Relaxed point defects in TiSrAu2O4 (C2/c)

Each is one defect in a periodic cell, named by the atoms that it adds and removes. Nearby atoms may have rearranged, and its site needn't be the most stable one. Unless it was free, the lattice is the bulk crystal's, which may come from another functional.

One interstitial Au atom (Au21O40Sr10Ti10, charge +1), loosely relaxed in r2SCAN:
81
Lattice="-7.8272 -3.504 5.4166 3.2243 -3.504 10.9692 -6.2929 10.5121 -0.0453" pbc="T T T"
Au -3.4 4.551 0.381
O -5.615 5.971 1.241
Ti -0.447 0.846 1.358
Au -3.671 2.138 1.365
O -1.684 2.158 1.854
Au -3.733 6.533 1.901
O -1.71 -0.524 2.191
O -6.095 4.033 3.222
O -6.067 1.345 3.582
O -6.095 8.339 3.578
Au -10.455 7.767 3.748
Au -4.153 4.279 3.779
Ti -7.331 2.646 4.033
Sr -6.956 -0.921 4.131
Ti -1.05 -0.856 4.09
Sr -7.001 6.108 4.134
Au -4.167 1.076 4.185
O -8.55 8.179 4.25
O -8.607 4.193 4.83
O -2.303 0.695 4.878
O -0.708 -0.697 6.027
O -7.008 2.817 5.978
O -13.325 6.28 5.964
O -7.046 -1.207 6.563
O -0.789 2.352 6.6
O -7.069 5.833 6.569
Sr -2.297 -2.592 6.73
Au 1.158 -1.068 6.715
Sr -8.415 0.912 6.721
Au -5.15 2.45 6.712
Sr -2.333 4.408 6.725
Au -11.444 5.972 6.653
Ti -2.008 0.877 6.821
Ti -8.296 4.393 6.779
Au -5.146 -0.796 7.083
Au -5.165 6.224 7.089
O -3.245 2.18 7.329
O -9.533 5.708 7.26
O -9.528 3.011 7.646
O -3.231 6.464 7.649
O -3.222 -0.538 7.651
O -7.638 -2.978 8.692
O -1.314 0.518 8.663
O -7.635 4.047 8.693
O -1.318 -2.174 9.094
O -7.591 1.338 9.076
Au -5.705 -2.729 9.237
Au -5.705 4.29 9.244
Ti -8.859 2.645 9.523
Sr -8.543 -0.907 9.596
Ti -2.585 -0.901 9.566
Au -12.032 4.59 9.639
Sr -8.534 6.104 9.628
Au 0.596 -2.469 9.674
Au -5.668 1.064 9.66
O -10.076 1.18 9.71
Sr -2.287 2.618 9.651
O -3.8 -2.338 9.753
O -3.801 4.677 9.76
O -10.153 4.219 10.307
O 2.462 -2.814 10.38
O -3.778 0.704 10.37
O -2.289 -0.828 11.547
O -8.577 2.816 11.472
O -2.335 -4.676 12.112
Sr -3.921 -2.613 12.204
Au -6.724 2.428 12.19
Sr -3.96 4.417 12.188
Ti -3.556 0.875 12.325
Ti -9.828 4.348 12.256
Au -6.711 -0.729 12.518
Au -0.429 -4.296 12.625
O -4.79 -4.853 12.78
O -4.82 2.152 12.789
O -4.771 -0.51 13.092
O -9.167 4.013 14.155
Au -7.13 -2.826 14.405
O -9.162 1.313 14.493
Ti -10.402 2.626 14.98
O -5.276 -2.383 15.105
Au -7.252 1.044 15.09

One interstitial Au atom (Au21O40Sr10Ti10, charge +2, atomic moments summing to 1 μB), loosely relaxed in r2SCAN:
81
Lattice="-7.8272 -3.504 5.4166 3.2243 -3.504 10.9692 -6.2929 10.5121 -0.0453" pbc="T T T"
Au -3.583 2.538 1.205
Ti -0.473 0.874 1.35
O -5.663 5.955 1.29
O -1.685 2.24 1.806
Au -3.812 6.481 2.025
O -1.735 -0.472 2.19
O -6.137 4.014 3.245
O -6.055 1.345 3.561
O -6.117 8.334 3.589
Au -10.464 7.731 3.723
Au -4.202 4.243 3.821
Ti -7.349 2.617 4.014
Sr -6.912 -0.944 4.128
Ti -1.077 -0.842 4.08
Au -4.157 1.088 4.147
Sr -7.057 6.093 4.128
O -8.57 8.186 4.223
O -8.665 4.146 4.837
O -2.312 0.675 4.867
O -0.714 -0.716 6.023
O -7.031 2.808 5.962
O -13.356 6.284 5.967
O -7.039 -1.215 6.557
O -0.793 2.319 6.602
O -7.103 5.81 6.567
Au -11.475 5.956 6.635
Sr -2.331 -2.603 6.717
Au 1.164 -1.093 6.671
Sr -8.4 0.9 6.721
Au -5.166 2.434 6.667
Ti -2 0.856 6.816
Ti -8.32 4.379 6.787
Sr -2.33 4.394 6.753
Au -5.155 -0.8 7.103
Au -5.199 6.21 7.102
O -9.572 5.685 7.243
O -3.267 2.156 7.276
O -3.234 -0.543 7.66
O -9.595 2.99 7.686
O -3.266 6.456 7.661
O -7.65 -2.97 8.685
O -1.322 0.486 8.66
O -7.681 4.022 8.683
O -1.343 -2.211 9.094
O -7.654 1.324 9.074
Au -5.716 -2.728 9.245
Au -5.759 4.28 9.242
Ti -8.923 2.623 9.531
Sr -8.594 -0.913 9.596
Ti -2.587 -0.904 9.56
Sr -2.507 2.583 9.625
Sr -8.588 6.081 9.624
Au 0.561 -2.478 9.705
Au -5.753 1.05 9.681
O -10.13 1.162 9.746
Au -12.078 4.576 9.67
O -3.812 -2.33 9.778
O -3.875 4.698 9.786
O -10.201 4.195 10.319
O 2.44 -2.8 10.379
O -3.886 0.68 10.385
Au 0.065 1.726 10.956
O -2.248 -0.672 11.503
O -8.608 2.805 11.482
O -2.342 -4.703 12.119
Sr -3.854 -2.61 12.217
Au -6.765 2.392 12.204
Sr -4.009 4.43 12.215
Ti -3.579 0.871 12.325
Ti -9.834 4.324 12.267
Au -6.719 -0.763 12.519
Au -0.451 -4.242 12.62
O -4.796 -4.851 12.749
O -4.866 2.141 12.792
O -4.784 -0.531 13.091
O -9.18 3.959 14.157
Au -7.106 -3.002 14.319
O -9.23 1.246 14.54
O -5.257 -2.471 15.05
Ti -10.442 2.611 14.997
Au -7.332 0.938 15.137

O in place of one Sr atom (Au20O41Sr9Ti10, charge -2), loosely relaxed in r2SCAN:
80
Lattice="-7.8272 -3.504 5.4166 3.2243 -3.504 10.9692 -6.2929 10.5121 -0.0453" pbc="T T T"
Sr -6.914 7.847 1.24
Ti -0.306 0.729 1.322
O -1.577 2.064 1.419
Au -3.656 6.263 1.577
O -1.663 -0.657 2.158
O -6.202 4.061 3.254
O -6.223 8.273 3.641
Sr -1.334 2.681 3.731
O -6.261 1.189 3.801
Au -4.333 4.439 3.906
Au -10.612 7.976 3.907
Ti -1.149 -0.844 4.063
Sr -7.385 6.086 4.089
Ti -7.461 2.621 4.165
Au -4.339 7.926 4.249
Au -4.343 0.879 4.282
O -8.774 1.396 4.365
O -8.675 8.278 4.411
O -2.456 4.849 4.458
O -2.416 0.626 4.834
O -8.678 4.139 4.825
O -13.286 6.199 5.932
O -0.615 -0.576 5.978
O -6.929 2.97 6.008
O -6.823 -1.572 6.393
O -6.945 5.717 6.465
Au -11.34 6.04 6.542
Ti -1.902 0.874 6.736
Au -5.063 2.584 6.682
Sr -1.72 -2.577 6.847
Ti -8.229 4.295 6.778
Au -4.973 -1.089 6.92
O -9.377 5.871 6.985
Au -5.037 6.041 6.955
O -3.141 2.213 7.207
O -3.118 -0.662 7.579
O -9.653 3.262 7.626
O -3.143 6.383 7.584
O -8.164 1.33 8.267
O -7.766 -2.874 8.733
O -1.397 0.539 8.676
O -7.737 4.134 8.772
O -1.494 -2.317 9.268
Au -5.802 4.365 9.341
Au -5.893 -2.511 9.43
Ti -9.009 2.676 9.434
Sr -9.233 6.084 9.414
Ti -2.69 -0.867 9.534
Sr -2.387 2.582 9.591
Au 0.43 -2.736 9.712
O -7.682 1.126 9.651
Au -5.704 0.923 9.823
O -3.846 4.64 9.777
O -3.975 -2.171 9.969
O 2.342 -3.059 10.318
O -3.789 0.677 10.297
O -10.288 4.106 10.337
O -2.157 -0.599 11.477
O -8.531 2.941 11.466
O -2.211 -4.779 11.845
O -8.502 -1.267 11.759
Au -0.248 -0.982 12.004
O -2.299 2.25 12.021
Au -6.55 -4.371 12.09
Sr -9.727 0.882 12.162
Au -6.673 2.572 12.174
Au -6.571 -0.968 12.326
Ti -3.503 0.797 12.311
Ti -9.733 4.375 12.287
Au -0.319 -4.458 12.436
Sr -3.285 -2.607 12.363
O -4.666 -4.72 12.706
O -4.772 2.147 12.702
O -4.675 -0.666 13.025
O -9.304 4.193 14.234
O -9.191 1.316 14.518
Au -7.379 -2.557 14.754
Ti -10.5 2.628 14.921
Au -7.308 0.97 15.085
Sr -4.501 -4.313 15.253

O in place of one Sr atom (Au20O41Sr9Ti10, charge -4), loosely relaxed in r2SCAN:
80
Lattice="-7.8272 -3.504 5.4166 3.2243 -3.504 10.9692 -6.2929 10.5121 -0.0453" pbc="T T T"
Ti -0.454 0.579 1.279
O -1.563 2.074 1.336
Au -3.573 6.216 1.537
O -1.728 -0.641 2.186
O -6.08 4.057 3.185
O -6.152 8.351 3.579
O -6.236 1.335 3.701
Au -4.135 4.309 3.699
Au -10.552 7.896 3.877
Ti -1.111 -0.796 4.128
Au -4.331 0.96 4.226
Ti -7.442 2.75 4.182
Sr -6.997 6.087 4.172
O -8.76 1.495 4.322
O -8.587 8.165 4.281
Sr -7.527 -0.598 4.683
O -8.723 4.349 4.736
O -2.482 0.5 4.916
O -6.91 3.344 5.856
O -13.397 6.006 5.9
O -0.683 -0.671 6.051
O -6.79 -1.96 6.542
O -0.768 2.272 6.505
Sr -2.232 4.334 6.558
Au -11.469 5.871 6.568
O -7.082 5.935 6.583
Sr -2.156 -2.585 6.739
O -7.023 0.726 6.668
Ti -8.246 4.331 6.744
Au 1.185 -0.987 6.784
Ti -1.978 0.891 6.756
Au -4.983 -1.305 7.045
Au -5.235 1.562 6.98
Au -5.156 6.202 7.034
O -9.547 5.763 7.122
O -3.251 2.168 7.249
O -9.477 3.016 7.562
O -3.228 6.396 7.603
O -3.179 -0.635 7.686
Sr -8.165 -0.291 8.455
O -1.403 0.523 8.74
O -7.773 4.261 8.747
O -7.821 -2.878 8.813
O -1.478 -2.278 9.177
Au -5.83 4.405 9.288
Au -5.918 -2.591 9.503
O -7.544 1.737 9.536
Ti -8.98 2.795 9.506
Ti -2.688 6.077 9.498
Sr -9.068 6.153 9.504
Ti -2.648 -0.852 9.586
O -10.052 1.203 9.591
Sr -2.32 2.599 9.594
Au -12.089 4.541 9.615
Au 0.443 -2.677 9.655
O -3.882 4.584 9.752
Au -5.658 1.253 9.905
O -3.981 -2.182 9.973
O 2.335 -3.057 10.291
O -3.781 0.712 10.362
O -10.249 4.162 10.366
O -2.215 -0.68 11.545
O -8.626 2.931 11.624
O -2.319 -4.682 11.972
Au -0.281 -1.032 12.04
O -2.301 2.344 12.038
Sr -3.912 4.3 12.209
Ti -3.518 0.841 12.33
Au -6.745 2.53 12.342
Sr -3.669 -2.607 12.392
Au -6.672 -0.844 12.408
Ti -9.762 4.387 12.427
Au -0.417 -4.354 12.516
O -4.766 -4.799 12.85
O -4.783 2.158 12.85
O -4.753 -0.531 13.029
O -9.255 1.289 14.338
O -9.295 4.153 14.314
Au -7.36 -2.562 14.77
Au -7.352 1.075 14.985

O in place of one Sr atom (Au20O41Sr9Ti10, charge -3, atomic moments summing to 0.9 μB), loosely relaxed in r2SCAN:
80
Lattice="-7.8272 -3.504 5.4166 3.2243 -3.504 10.9692 -6.2929 10.5121 -0.0453" pbc="T T T"
Au -3.447 2.517 1.046
O -5.544 5.843 1.09
Ti -0.407 0.624 1.286
O -1.493 2.139 1.361
Au -3.588 6.2 1.54
O -1.715 -0.599 2.166
O -6.13 4.027 3.207
O -6.152 8.353 3.55
Au -4.192 4.304 3.725
O -6.285 1.276 3.771
Au -10.557 7.913 3.878
Ti -1.101 -0.804 4.089
Sr -7.034 6.099 4.136
Au -4.351 0.941 4.223
Ti -7.477 2.733 4.205
O -8.59 8.196 4.286
O -8.806 1.503 4.426
Sr -7.68 -0.66 4.54
O -8.709 4.333 4.748
O -2.447 0.572 4.834
O -6.97 3.184 5.922
O -13.378 6.048 5.914
O -0.66 -0.636 6.009
O -0.757 2.309 6.307
O -6.765 -1.861 6.445
O -7.053 5.858 6.542
Sr -2.246 4.378 6.629
Au -11.449 5.887 6.577
Sr -2.051 -2.603 6.747
Ti -1.94 0.907 6.68
Ti -8.266 4.303 6.746
Au 1.213 -0.93 6.766
O -6.965 0.677 6.881
Au -4.932 -1.322 6.969
Au -5.15 6.196 7.035
Au -5.187 1.564 7.08
O -9.525 5.759 7.125
O -3.235 2.175 7.215
O -3.14 -0.644 7.627
O -9.487 2.977 7.564
O -3.23 6.439 7.618
O -1.404 0.571 8.678
O -7.764 -2.885 8.771
O -7.774 4.231 8.753
Sr -8.477 -0.476 8.88
O -1.465 -2.265 9.178
Au -5.833 4.404 9.297
Au -5.868 -2.584 9.478
O -7.602 1.644 9.516
Ti -8.984 2.785 9.502
Sr -9.066 6.145 9.502
Ti -2.642 -0.832 9.558
Sr -2.364 2.602 9.618
Au -12.093 4.537 9.598
Au 0.44 -2.685 9.671
O -10.13 1.231 9.662
O -3.878 4.612 9.732
Au -5.718 1.158 9.926
O -3.945 -2.17 9.963
O 2.326 -3.051 10.319
O -3.806 0.683 10.353
O -10.263 4.163 10.367
O -2.157 -0.625 11.516
O -8.623 2.943 11.618
O -2.292 -4.707 11.958
Sr -3.923 4.322 12.185
Au -6.663 -0.851 12.322
Ti -3.537 0.831 12.327
Sr -3.516 -2.583 12.392
Au -6.756 2.535 12.351
Ti -9.767 4.393 12.414
Au -0.398 -4.349 12.499
O -4.794 2.158 12.821
O -4.745 -4.733 12.869
O -4.757 -0.58 13.002
O -9.299 4.169 14.312
O -9.245 1.292 14.381
Au -7.382 -2.509 14.761
Ti -10.49 2.597 14.932
Au -7.333 1.09 14.981

O in place of one Ti atom (Au20O41Sr10Ti9, charge -2), loosely relaxed in r2SCAN:
80
Lattice="-7.8272 -3.504 5.4166 3.2243 -3.504 10.9692 -6.2929 10.5121 -0.0453" pbc="T T T"
O -5.55 5.808 1.108
O -1.035 1.859 1.24
Sr -7.03 8.187 1.189
Au -3.813 2.544 1.299
Au -3.684 6.296 1.638
O -2.021 2.439 2.112
O -1.89 -0.642 2.502
O -6.139 4.018 3.251
O -6.161 8.194 3.526
O -6.142 1.217 3.628
Au -4.217 4.347 3.789
Au -10.491 7.725 3.805
Ti -1.091 -0.893 4.131
Ti -7.307 2.623 4.08
Sr -7.155 6.096 4.099
Au -4.248 0.954 4.248
Sr -7.279 -1.121 4.431
O -8.616 8.026 4.463
O -2.377 0.641 4.936
O -8.662 4.133 4.856
O -13.074 6.061 5.632
O -6.99 2.835 6.001
O -0.817 -0.781 6.21
O -7.062 5.833 6.535
Au -11.32 5.868 6.52
Sr -8.847 1.04 6.626
Sr -2.129 4.3 6.57
Au -5.084 2.492 6.673
Sr -2.38 -2.599 6.846
Au 1.096 -1.095 6.819
O -7.004 -0.383 6.78
Ti -1.885 0.834 6.795
Ti -8.273 4.403 6.78
Au -5.098 6.124 6.896
Au -5.15 -0.452 7.252
O -3.16 2.174 7.256
O -9.493 5.707 7.336
O -3.135 6.344 7.344
O -9.575 3.081 7.596
O -3.195 -0.517 7.728
O -7.631 4.064 8.653
O -1.337 0.577 8.785
O -1.321 -2.131 9.137
O -7.668 1.397 9.073
Au -5.679 4.261 9.168
O -7.539 -3.225 9.269
Sr -8.274 -1.026 9.315
Au -5.622 -2.835 9.454
Au 0.587 -2.6 9.488
Ti -8.932 2.704 9.484
Ti -2.577 -0.842 9.558
O -10.128 1.25 9.618
Sr -2.277 2.628 9.644
Au -12.078 4.517 9.582
Sr -8.479 6.116 9.636
Au -5.763 1.159 9.654
O -3.774 4.547 9.682
O -3.724 -2.357 9.786
O 2.431 -3.159 9.864
O -10.155 4.269 10.249
O -3.895 0.762 10.324
O -8.511 2.879 11.387
O -2.405 -0.676 11.522
O -8.487 -1.271 11.826
O -2.35 -4.654 12.04
Au -6.664 2.519 12.109
Ti -9.864 4.357 12.229
Sr -3.861 -2.647 12.278
Ti -3.577 0.896 12.262
Au -6.644 -0.812 12.47
Au -0.503 -4.312 12.741
O -4.77 2.274 12.711
O -4.808 -4.858 12.818
O -4.759 -0.502 13.122
O -9.178 4.047 14.093
O -9.108 1.187 14.2
Au -7.245 -2.667 14.71
Ti -10.412 2.583 14.841
Au -7.267 0.966 14.978
O -5.342 -2.317 15.193

O in place of one Ti atom (Au20O41Sr10Ti9, charge -4), loosely relaxed in r2SCAN:
80
Lattice="-7.8272 -3.504 5.4166 3.2243 -3.504 10.9692 -6.2929 10.5121 -0.0453" pbc="T T T"
O -1.542 2.347 0.39
Sr -6.566 8.206 1.315
Au -3.875 2.606 1.446
Au -3.608 6.253 1.557
O -1.939 2.408 1.836
O -1.825 -0.808 2.422
O -6.243 4.206 3.324
O 0.279 0.17 3.737
O -6.099 1.337 3.705
O -6.283 8.037 3.76
Au -4.318 4.516 3.9
Au -10.555 7.81 3.874
Sr -7.697 6.099 4.01
Ti -1.155 -0.912 4.132
Ti -7.321 2.677 4.108
Au -4.191 1.001 4.222
Au -4.326 7.899 4.25
Sr -7.215 -1.35 4.72
O -8.756 8.191 4.652
O -2.31 0.648 4.873
O -8.736 4.041 4.92
O -13.02 6.363 5.554
O -6.957 2.859 6.051
O -0.738 -0.715 6.205
O -6.977 5.757 6.386
Au -11.254 6.066 6.443
Sr -8.669 1.03 6.622
Au -5.027 2.539 6.676
Au 1.15 -1.064 6.842
Ti -1.834 0.823 6.788
Ti -8.194 4.389 6.802
Au -5.005 5.987 6.777
Sr -1.975 -2.62 6.968
O -7.05 -0.678 7.014
O -3.085 2.21 7.166
O -9.424 5.758 7.244
Au -5.119 -0.638 7.299
O -3.053 6.224 7.3
O -9.538 3.073 7.587
O -3.135 -0.594 7.708
O -7.638 4.124 8.682
O -1.358 0.613 8.783
O -7.735 1.381 9.139
Sr -8.319 -1.115 9.159
O -1.389 -2.101 9.331
Au -5.71 4.328 9.299
Au -5.666 -2.892 9.527
Au 0.506 -2.654 9.478
Ti -8.984 2.726 9.473
Ti -2.698 -0.834 9.608
Sr -2.527 2.577 9.561
O -3.922 7.288 9.619
Au -5.809 1.094 9.659
O -10.202 1.334 9.683
Sr -8.63 6.124 9.652
O -3.801 -2.345 9.939
O -3.81 4.585 9.876
O -10.192 4.26 10.245
O -3.931 0.687 10.33
O -8.47 2.967 11.366
O -2.457 -0.65 11.621
O -8.398 -1.35 11.735
O -2.345 -4.661 12.037
Sr -9.635 0.775 11.962
O -2.244 2.292 11.985
Au -6.599 2.675 12.044
Ti -9.841 4.338 12.246
Ti -3.51 0.91 12.302
Sr -3.822 -2.67 12.444
Au -6.574 -0.849 12.396
Au -0.439 -4.421 12.636
O -4.696 2.356 12.566
O -4.786 -4.902 12.836
O -4.747 -0.445 13.141
O -9.164 3.995 14.05
O -9.18 1.082 14.285
Au -7.263 -2.571 14.713
Ti -10.459 2.55 14.787
O -5.326 -2.25 15.144
Au -7.355 0.797 15.06

O in place of one Ti atom (Au20O41Sr10Ti9, charge -3, atomic moments summing to 0.9 μB), loosely relaxed in r2SCAN:
80
Lattice="-7.8272 -3.504 5.4166 3.2243 -3.504 10.9692 -6.2929 10.5121 -0.0453" pbc="T T T"
O -1.454 2.063 0.653
O -5.537 5.821 1.113
Sr -7.018 8.185 1.181
Au -3.858 2.539 1.431
Au -3.654 6.274 1.614
O -1.953 2.407 1.977
O -1.867 -0.623 2.484
O -6.143 4.051 3.271
O -6.16 8.216 3.523
O -6.146 1.238 3.657
Au -4.214 4.367 3.81
Au -10.483 7.735 3.808
Ti -1.091 -0.874 4.126
Ti -7.312 2.645 4.094
Sr -7.162 6.12 4.107
Au -4.236 0.988 4.237
Sr -7.229 -1.162 4.51
O -8.613 8.049 4.471
O -2.365 0.66 4.931
O -8.649 4.154 4.867
O -13.072 6.091 5.631
O -6.984 2.838 6.021
O -0.824 -0.783 6.214
O -7.061 5.849 6.542
Au -11.33 5.88 6.546
Sr -8.751 1.025 6.634
Sr -2.123 4.283 6.568
Au -5.081 2.48 6.704
Au 1.092 -1.099 6.82
Ti -1.888 0.831 6.8
Ti -8.265 4.409 6.792
Sr -2.395 -2.59 6.851
O -7.089 -0.633 6.917
Au -5.09 6.116 6.891
Au -5.183 -0.602 7.284
O -3.154 2.166 7.271
O -3.121 6.325 7.32
O -9.493 5.707 7.351
O -9.551 3.064 7.588
O -3.211 -0.524 7.747
O -7.627 4.079 8.664
O -1.337 0.57 8.793
O -7.645 1.416 9.079
O -1.322 -2.124 9.167
Au -5.675 4.27 9.193
O -7.547 -3.192 9.287
Sr -8.307 -0.999 9.301
Au -5.629 -2.819 9.509
Au 0.592 -2.628 9.452
Ti -8.919 2.702 9.481
Ti -2.589 -0.837 9.583
O -10.102 1.219 9.612
Au -12.071 4.512 9.565
Sr -8.484 6.12 9.647
Au -5.735 1.148 9.654
Sr -2.267 2.62 9.65
O -3.76 4.534 9.684
O 2.444 -3.189 9.789
O -3.72 -2.362 9.831
O -10.152 4.264 10.244
O -3.866 0.752 10.335
O -8.509 2.884 11.384
O -2.418 -0.677 11.573
O -8.484 -1.281 11.828
O -2.347 -4.652 12.047
Au -6.661 2.557 12.127
Ti -9.857 4.351 12.229
Sr -3.865 -2.656 12.322
Ti -3.572 0.905 12.279
Au -6.633 -0.812 12.452
Au -0.483 -4.3 12.712
O -4.759 2.292 12.717
O -4.81 -4.875 12.812
O -4.755 -0.487 13.128
O -9.165 4.036 14.087
O -9.099 1.169 14.194
Au -7.246 -2.644 14.713
Ti -10.385 2.566 14.831
Au -7.255 0.954 14.976
O -5.338 -2.288 15.186

O in place of one Au atom (Au19O41Sr10Ti10, charge +1), loosely relaxed in r2SCAN:
80
Lattice="-7.8272 -3.504 5.4166 3.2243 -3.504 10.9692 -6.2929 10.5121 -0.0453" pbc="T T T"
O -5.572 5.869 1.137
Ti -0.53 0.907 1.257
Au -3.637 2.467 1.294
Au -3.673 6.264 1.664
O -1.708 2.196 1.893
O -1.688 -0.5 2.201
O -6.095 4.053 3.277
O -6.043 1.342 3.57
O -6.131 8.307 3.609
Au -10.505 7.764 3.733
Au -4.141 4.291 3.792
Sr -6.94 -0.887 4.132
Ti -1.122 -0.942 4.109
Au -4.105 1.088 4.145
Ti -7.285 2.621 4.074
Sr -7.032 6.085 4.194
O -8.521 1.169 4.258
Au -10.571 4.657 4.27
O -8.608 8.154 4.285
O -2.21 0.723 4.819
O -8.698 4.265 4.901
O -13.371 6.26 5.884
O -0.734 -0.734 6.029
O -7.051 2.848 6.006
O -7.092 -1.188 6.556
O -0.763 2.37 6.576
Au -11.545 5.931 6.628
O -7.16 5.852 6.641
Sr -8.662 0.932 6.686
Au -5.167 2.473 6.695
Sr -2.347 4.385 6.682
Sr -2.347 -2.569 6.788
Au 1.118 -1.098 6.775
Ti -1.974 0.879 6.848
Ti -8.38 4.396 6.82
Au -5.191 -0.786 7.125
Au -5.234 6.234 7.112
O -3.249 2.174 7.28
O -9.656 5.725 7.304
O -9.56 2.992 7.621
O -3.272 6.456 7.611
O -3.256 -0.504 7.657
O -6.023 -3.326 8.373
O -7.427 -3.128 8.458
O -1.307 0.583 8.669
O -7.705 4.069 8.726
O -7.6 1.342 8.998
O -1.356 -2.154 9.074
Au -5.763 4.296 9.255
Ti -8.858 2.628 9.535
Sr -8.34 -0.958 9.577
Ti -2.699 -0.899 9.601
Au -5.702 1.1 9.633
Au -12.058 4.496 9.645
Sr -8.625 6.166 9.638
Au 0.549 -2.391 9.656
O -10.036 1.121 9.679
Sr -2.282 2.573 9.652
O -3.846 4.667 9.734
O -3.799 -2.257 9.838
O 2.438 -2.775 10.327
O -10.175 4.169 10.323
O -3.854 0.73 10.373
O -8.553 2.772 11.468
O -2.286 -0.658 11.576
O -2.335 -4.68 12.111
Sr -3.945 -2.579 12.199
Au -6.695 2.408 12.199
Ti -9.853 4.369 12.241
Sr -3.93 4.398 12.178
Ti -3.509 0.86 12.33
Au -0.422 -4.251 12.617
Au -6.719 -0.711 12.616
O -4.794 -4.838 12.796
O -4.791 2.17 12.813
O -4.778 -0.504 13.175
O -9.205 4.006 14.141
O -9.2 1.316 14.502
Au -7.209 -2.703 14.673
Ti -10.477 2.626 14.912

O in place of one Au atom (Au19O41Sr10Ti10, charge -1), loosely relaxed in r2SCAN:
80
Lattice="-7.8272 -3.504 5.4166 3.2243 -3.504 10.9692 -6.2929 10.5121 -0.0453" pbc="T T T"
O -5.528 5.831 1.113
Au -3.657 2.474 1.248
Sr -7.054 7.915 1.233
Ti -0.543 0.873 1.281
Au -3.62 6.226 1.623
O -1.74 2.205 1.818
O -1.709 -0.548 2.135
O -6.102 4.052 3.253
O -6.074 1.339 3.542
O -6.108 8.32 3.605
Au -10.475 7.782 3.723
Au -4.159 4.303 3.798
Ti -7.321 2.635 4.046
Sr -6.944 -0.903 4.145
Ti -1.057 -0.872 4.144
Au -4.15 1.068 4.142
Sr -7.042 6.102 4.151
O -8.578 8.184 4.255
O -8.613 4.201 4.833
O -2.288 0.69 4.875
O -13.332 6.294 5.9
O -7.025 2.805 5.998
O -0.775 -0.754 6.088
O -7.095 -1.222 6.587
O -0.787 2.343 6.601
O -7.098 5.842 6.578
Au -11.481 5.939 6.644
Sr -2.404 -2.6 6.739
Sr -8.619 0.9 6.687
Au -5.156 2.441 6.713
Sr -2.325 4.38 6.691
Au 1.097 -1.115 6.805
Ti -8.303 4.372 6.785
Ti -1.979 0.854 6.858
Au -5.177 6.209 7.069
Au -5.203 -0.855 7.161
O -9.571 5.662 7.249
O -3.245 2.167 7.311
O -9.511 2.965 7.592
O -3.231 6.444 7.612
O -3.266 -0.534 7.666
O -7.747 -3.051 8.584
O -1.321 0.557 8.699
O -7.66 4.066 8.703
O -1.342 -2.185 9.01
O -7.608 1.347 9.001
Au -5.721 4.308 9.26
O -6.631 -2.601 9.414
Ti -8.857 2.639 9.514
Au 0.562 -2.422 9.621
Sr -8.394 -0.954 9.588
Ti -2.676 -0.931 9.578
Au -5.695 1.096 9.611
Sr -2.251 2.578 9.644
Au -12.023 4.554 9.592
Sr -8.597 6.148 9.603
O -10.067 1.178 9.697
O -3.753 -2.31 9.808
O -3.803 4.674 9.761
O 2.445 -2.77 10.32
O -3.845 0.722 10.344
O -10.153 4.199 10.295
O -8.548 2.794 11.452
O -2.315 -0.69 11.556
O -2.355 -4.669 12.082
Sr -4.007 -2.601 12.15
Au -6.676 2.452 12.166
Ti -9.853 4.364 12.229
Ti -3.506 0.849 12.295
Au -0.426 -4.296 12.559
Au -6.721 -0.744 12.573
O -4.799 -4.853 12.799
O -4.762 2.181 12.764
O -4.777 -0.513 13.133
O -9.182 4.021 14.135
O -9.169 1.306 14.451
Au -7.222 -2.713 14.695
Ti -10.4 2.621 14.946
Au -7.25 1.056 15.066
O -5.304 -2.349 15.224

O in place of one Au atom (Au19O41Sr10Ti10, charge -3), loosely relaxed in r2SCAN:
80
Lattice="-7.8272 -3.504 5.4166 3.2243 -3.504 10.9692 -6.2929 10.5121 -0.0453" pbc="T T T"
Sr -6.435 7.926 1.349
Ti -0.488 0.777 1.398
O -1.772 2.049 1.646
O -1.732 -0.786 2.006
O 0.055 0.337 3.158
O -6.15 4.26 3.287
O -6.252 1.321 3.687
Au -4.237 4.561 3.844
O -6.362 8.139 3.773
Au -10.65 7.947 3.859
Ti -1.256 -0.814 4.01
Sr -7.783 6.073 3.971
Ti -7.552 2.607 4.136
Au -4.329 0.962 4.167
Au -4.439 7.86 4.286
O -8.784 8.296 4.438
O -8.721 1.179 4.534
O -2.439 0.598 4.767
O -8.766 4.041 4.892
O -13.233 6.435 5.842
O -0.67 -0.584 5.918
O -7.036 2.816 6.089
O -6.92 5.683 6.281
Au -11.319 6.164 6.439
O -7.065 -1.243 6.597
Ti -1.887 0.879 6.639
Au -5.098 2.543 6.644
Sr -1.656 -2.583 6.827
Au 1.129 -1.12 6.775
Ti -8.16 4.374 6.792
Au -5.082 -0.924 6.902
Au -11.324 2.68 6.872
Au -5.02 5.998 6.851
Sr -8.58 0.778 7.028
O -9.395 5.848 6.96
O -3.151 2.252 7.076
O -3.146 -0.608 7.448
O -3.134 6.253 7.528
O -9.472 3.051 7.564
O -1.42 0.584 8.639
O -7.815 4.385 8.766
O -7.598 1.571 9.099
O -1.551 -2.301 9.258
Ti -2.763 -0.832 9.448
Au 0.439 0.84 9.409
Au -5.888 4.578 9.425
Sr -9.455 6.206 9.387
Sr -2.609 2.597 9.458
Ti -8.933 2.794 9.513
Ti -2.759 6.135 9.464
O -4.067 -2.032 9.599
Au -5.694 1.294 9.598
Au 0.414 -2.602 9.686
O -10.125 1.39 9.651
Sr -6.486 -1.65 9.798
O -3.933 4.723 9.935
O 2.336 -2.924 10.303
O -3.901 0.704 10.3
O -10.334 4.123 10.315
O -8.474 2.931 11.448
O -2.308 -0.603 11.497
O -5.753 -2.639 11.643
O -2.364 -4.723 11.812
O -8.454 -1.283 11.799
O -2.138 2.226 11.865
Sr -9.674 0.818 11.971
Au -0.429 -1.017 12.124
Au -6.558 2.644 12.067
Sr -3.59 -2.567 12.244
Ti -9.802 4.346 12.242
Au -0.415 -4.517 12.321
Ti -3.375 0.879 12.336
O -4.62 2.312 12.535
Au -6.715 -0.715 12.724
O -4.787 -4.985 12.838
O -4.744 -0.42 13.27
O -9.287 4.091 14.165
O -9.305 1.259 14.523
Sr -4.126 -4.427 15.129
Au -7.43 0.858 15.141
